Relaxed structures: P63/mmc Mg(0001) on P63/mmc Zr(0001)

13 cells of Mg(0001) on 12 of Zr(0001), with [7-5-20] along [1-100]; the film is strained by −1.0% and −1.0% in the plane and +0.6% along its normal. The learned potential PET-MAD placed the film on the substrate, for up to three pairs of terminations. DFT then relaxed up to 6 Å on each side of the interface, with the rest of the substrate held and the rest of the film rigid, and the same atoms of each slab alone.

The strained slab of P63/mmc Mg(0001) alone (Mg65), relaxed in r2SCAN+rVV10:
65
Lattice="0 11.2109 0 -9.709 -5.6055 0 0 0 24" pbc="T T F"
Mg -8.096 -2.912 6.762
Mg -5.109 -2.051 6.765
Mg -2.12 -1.186 6.764
Mg -7.349 0.108 6.767
Mg -4.362 0.967 6.774
Mg -1.375 1.832 6.766
Mg -9.59 2.261 6.766
Mg -6.604 3.125 6.771
Mg -3.614 3.988 6.773
Mg -0.626 4.85 6.766
Mg -8.844 5.282 6.765
Mg -5.856 6.141 6.766
Mg -2.87 7.006 6.765
Mg -9.335 -4.205 9.396
Mg -6.35 -3.339 9.396
Mg -8.594 -1.187 9.396
Mg -5.607 -0.322 9.398
Mg -2.615 0.539 9.396
Mg -7.846 1.833 9.398
Mg -4.857 2.696 9.401
Mg -1.869 3.555 9.398
Mg -7.095 4.853 9.397
Mg -4.109 5.716 9.397
Mg -1.125 6.575 9.396
Mg -3.363 8.736 9.396
Mg -0.374 9.594 9.396
Mg -8.094 -2.911 11.999
Mg -5.106 -2.048 11.999
Mg -2.119 -1.186 11.999
Mg -7.347 0.108 11.999
Mg -4.36 0.97 11.999
Mg -1.372 1.832 11.999
Mg -9.588 2.264 11.999
Mg -6.6 3.126 11.999
Mg -3.613 3.988 11.999
Mg -0.625 4.851 11.999
Mg -8.841 5.282 11.999
Mg -5.853 6.144 11.999
Mg -2.866 7.007 11.999
Mg -9.339 -4.206 14.608
Mg -6.351 -3.344 14.608
Mg -8.592 -1.188 14.608
Mg -5.605 -0.326 14.608
Mg -2.617 0.537 14.608
Mg -7.845 1.83 14.608
Mg -4.858 2.693 14.608
Mg -1.87 3.555 14.608
Mg -7.098 4.849 14.608
Mg -4.111 5.711 14.608
Mg -1.124 6.573 14.608
Mg -3.364 8.729 14.608
Mg -0.377 9.592 14.608
Mg -8.095 -2.912 17.238
Mg -5.107 -2.05 17.238
Mg -2.12 -1.188 17.238
Mg -7.348 0.106 17.238
Mg -4.361 0.968 17.238
Mg -1.373 1.831 17.238
Mg -9.588 2.262 17.238
Mg -6.601 3.124 17.238
Mg -3.614 3.987 17.238
Mg -0.626 4.849 17.238
Mg -8.842 5.28 17.238
Mg -5.854 6.143 17.238
Mg -2.867 7.005 17.238
